Relaxed crystal structures

Sr9Pb3N2 (P-3m1), relaxed in r2SCAN:
{"group": "P-3m1", "cell": {"a": 7.475, "c": 9.196}, "sites": [["Sr", "3e", 0.5, 0, 0], ["Sr", "6i", 0.175, 0.825, 0.3213], ["Pb", "1a", 0, 0, 0], ["Pb", "2d", "1/3", "2/3", 0.6625], ["N", "2d", "1/3", "2/3", 0.1707]]}

LaMn2Si2 (I4/mmm), relaxed in r2SCAN:
{"group": "I4/mmm", "cell": {"a": 4.197, "c": 10.512}, "sites": [["La", "2a", 0, 0, 0], ["Mn", "4d", 0, 0.5, 0.25], ["Si", "4e", 0, 0, 0.3815]]}

CaCoN (P42/mmc), relaxed in r2SCAN:
{"group": "P4_2/mmc", "cell": {"a": 3.552, "c": 7.07}, "sites": [["Ca", "2e", 0, 0, 0.25], ["Co", "2b", 0.5, 0.5, 0], ["N", "2c", 0, 0.5, 0]]}

Zr5CoSb3 (P63/mcm), relaxed in r2SCAN:
{"group": "P6_3/mcm", "cell": {"a": 8.636, "c": 5.775}, "sites": [["Zr", "4d", "1/3", "2/3", 0], ["Zr", "6g", 0.2537, 0, 0.25], ["Co", "2b", 0, 0, 0], ["Sb", "6g", 0.6098, 0, 0.25]]}

Zr5CoIn3 (P63/mcm), relaxed in r2SCAN:
{"group": "P6_3/mcm", "cell": {"a": 8.739, "c": 5.821}, "sites": [["Zr", "4d", "1/3", "2/3", 0], ["Zr", "6g", 0.2452, 0, 0.25], ["Co", "2b", 0, 0, 0], ["In", "6g", 0.6053, 0, 0.25]]}

Zr (P63/mmc), relaxed in r2SCAN:
{"group": "P6_3/mmc", "cell": {"a": 3.246, "c": 5.154}, "sites": [["Zr", "2c", "1/3", "2/3", 0.25]]}

Zr3In (P63/mmc), relaxed in r2SCAN:
{"group": "P6_3/mmc", "cell": {"a": 6.312, "c": 5.207}, "sites": [["Zr", "6h", 0.8309, 0.6618, 0.25], ["In", "2c", "1/3", "2/3", 0.25]]}

GdIrSi3 (I4mm), relaxed in r2SCAN:
{"group": "I4mm", "cell": {"a": 4.193, "c": 9.781}, "sites": [["Gd", "2a", 0, 0, 0], ["Ir", "2a", 0, 0, 0.3453], ["Si", "2a", 0, 0, 0.5839], ["Si", "4b", 0, 0.5, 0.2342]]}

Ti3Mn2In (P4/mmm), relaxed in r2SCAN:
{"group": "P4/mmm", "cell": {"a": 3.06, "c": 9.634}, "sites": [["Ti", "1a", 0, 0, 0], ["Ti", "2g", 0, 0, 0.2915], ["Mn", "2h", 0.5, 0.5, 0.1594], ["In", "1d", 0.5, 0.5, 0.5]]}

Ti3In (P63/mmc), relaxed in r2SCAN:
{"group": "P6_3/mmc", "cell": {"a": 5.901, "c": 4.773}, "sites": [["Ti", "6h", 0.8344, 0.6688, 0.25], ["In", "2c", "1/3", "2/3", 0.25]]}
